Relaxed structures: Fm-3m TaN(100) on P63/mmc Ti2AlC(0001)

5 cells of TaN(100) on 6 of Ti2AlC(0001), with [011] along [11-20]; the film is strained by +2.2% and −1.7% in the plane and +0.2% along its normal. The learned potential PET-MAD placed the film on the substrate, for up to three pairs of terminations. DFT then relaxed up to 6 Å on each side of the interface, with the rest of the substrate held and the rest of the film rigid, and the same atoms of each slab alone.

The interface (12 Al, 12 C, 30 N, 30 Ta and 24 Ti atoms), relaxed in r2SCAN+rVV10:
108
Lattice="3.052 0 0 0 15.8587 0 0 0 38.4" pbc="T T F"
Al 0.006 1.76 6.587
Al 1.532 4.403 6.587
Al 0.006 7.046 6.587
Al 1.532 9.689 6.587
Al 0.006 12.332 6.587
Al 1.532 14.976 6.587
Ti 1.527 0.881 8.82
Ti 0.001 3.524 8.82
Ti 1.527 6.167 8.82
Ti 0.001 8.81 8.82
Ti 1.527 11.453 8.82
Ti 0.001 14.096 8.82
C 0.001 -0.001 9.983
C 1.527 2.642 9.983
C 0.001 5.285 9.983
C 1.527 7.929 9.983
C 0.001 10.572 9.983
C 1.527 13.215 9.983
Ti 0.001 1.762 11.129
Ti 1.527 4.405 11.129
Ti 0.001 7.048 11.129
Ti 1.527 9.691 11.129
Ti 0.001 12.334 11.129
Ti 1.527 14.977 11.129
Al 1.526 0.881 13.378
Al 0 3.524 13.378
Al 1.526 6.167 13.378
Al 0 8.81 13.378
Al 1.526 11.453 13.378
Al 0 14.097 13.378
Ti 1.526 4.36 15.641
Ti 1.526 9.668 15.616
Ti 0.001 12.334 15.581
Ti 0.003 1.728 15.709
Ti 0 7.081 15.695
Ti 1.528 15.015 15.687
C 1.527 13.236 16.614
C 0 10.594 16.721
C 1.528 2.576 16.788
C 0 5.265 16.761
C 1.526 7.956 16.853
C 0.004 15.839 16.909
Ti 1.526 6.124 17.93
Ti 1.526 11.478 17.866
Ti 0.001 3.51 18.001
Ti 3.052 8.971 18.024
Ti 0.001 13.98 17.996
Ti 1.533 0.811 18.093
N 1.524 4.303 19.212
N 1.525 10.023 19.249
N 1.524 13.026 19.236
Ta 3.05 5.227 20.321
Ta 1.523 14.664 20.446
N 3.033 0.675 20.472
Ta 1.524 2.493 20.511
Ta 1.523 8.607 20.689
Ta 1.523 11.599 20.742
N 1.523 6.558 21.091
Ta 3.043 0.585 22.506
Ta 3.048 6.772 22.65
Ta 3.047 13.268 22.64
Ta 3.044 3.76 22.682
Ta 3.048 10.04 22.693
N 1.518 2.111 22.816
N 1.52 14.917 22.795
N 1.522 8.462 22.979
N 1.521 11.671 22.951
N 1.521 5.236 23.181
N 3.046 0.588 24.878
N 3.048 6.926 24.904
N 3.048 10.12 24.941
N 3.047 13.306 24.892
N 3.047 3.717 24.961
Ta 1.52 2.153 25.183
Ta 1.522 5.328 25.224
Ta 1.522 8.52 25.177
Ta 1.522 11.718 25.182
Ta 1.52 14.902 25.178
Ta 3.046 0.208 27.175
Ta 3.046 3.38 27.175
Ta 3.046 6.552 27.175
Ta 3.046 9.723 27.175
Ta 3.046 12.895 27.175
N 1.521 1.787 27.37
N 1.521 4.959 27.37
N 1.521 8.13 27.37
N 1.521 11.302 27.37
N 1.521 14.474 27.37
N 3.049 0.292 29.38
N 3.049 3.464 29.38
N 3.049 6.636 29.38
N 3.049 9.807 29.38
N 3.049 12.979 29.38
Ta 1.523 1.869 29.625
Ta 1.523 5.041 29.625
Ta 1.523 8.212 29.625
Ta 1.523 11.384 29.625
Ta 1.523 14.556 29.625
Ta 3.049 0.157 31.548
Ta 3.049 3.329 31.548
Ta 3.049 6.501 31.548
Ta 3.049 9.672 31.548
Ta 3.049 12.844 31.548
N 1.524 1.747 31.904
N 1.524 4.919 31.904
N 1.524 8.091 31.904
N 1.524 11.263 31.904
N 1.524 14.434 31.904

The strained slab of Fm-3m TaN(100) alone (30 N and 30 Ta atoms), relaxed in r2SCAN+rVV10:
60
Lattice="3.052 0 0 0 15.8587 0 0 0 25.6" pbc="T T F"
N 3.046 0.791 7.081
N 3.046 3.962 7.082
N 3.046 7.133 7.082
N 3.046 10.306 7.083
N 3.046 13.478 7.082
Ta 1.521 2.376 7.469
Ta 1.52 5.548 7.469
Ta 1.52 8.719 7.469
Ta 1.52 11.892 7.47
Ta 1.52 15.064 7.469
Ta 3.047 0.651 9.398
Ta 3.047 3.823 9.399
Ta 3.047 6.995 9.399
Ta 3.047 10.166 9.399
Ta 3.047 13.337 9.399
N 1.521 2.232 9.602
N 1.521 5.404 9.602
N 1.521 8.575 9.602
N 1.521 11.746 9.602
N 1.521 14.918 9.602
N 3.047 0.769 11.589
N 3.047 3.941 11.59
N 3.047 7.112 11.59
N 3.047 10.284 11.59
N 3.047 13.456 11.59
Ta 1.521 2.372 11.86
Ta 1.521 5.544 11.86
Ta 1.521 8.716 11.86
Ta 1.521 11.887 11.86
Ta 1.521 15.059 11.859
Ta 3.049 0.357 13.821
Ta 3.049 3.529 13.821
Ta 3.049 6.701 13.821
Ta 3.049 9.873 13.821
Ta 3.049 13.044 13.821
N 1.524 1.936 14.017
N 1.524 5.108 14.017
N 1.524 8.28 14.017
N 1.524 11.451 14.017
N 1.524 14.623 14.017
N 0 0.441 16.026
N 0 3.613 16.026
N 0 6.785 16.026
N 0 9.957 16.026
N 0 13.128 16.026
Ta 1.526 2.018 16.271
Ta 1.526 5.19 16.271
Ta 1.526 8.362 16.271
Ta 1.526 11.533 16.271
Ta 1.526 14.705 16.271
Ta 0 0.306 18.194
Ta 0 3.478 18.194
Ta 0 6.65 18.194
Ta 0 9.822 18.194
Ta 0 12.993 18.194
N 1.527 1.897 18.55
N 1.527 5.069 18.55
N 1.527 8.24 18.55
N 1.527 11.412 18.55
N 1.527 14.584 18.55
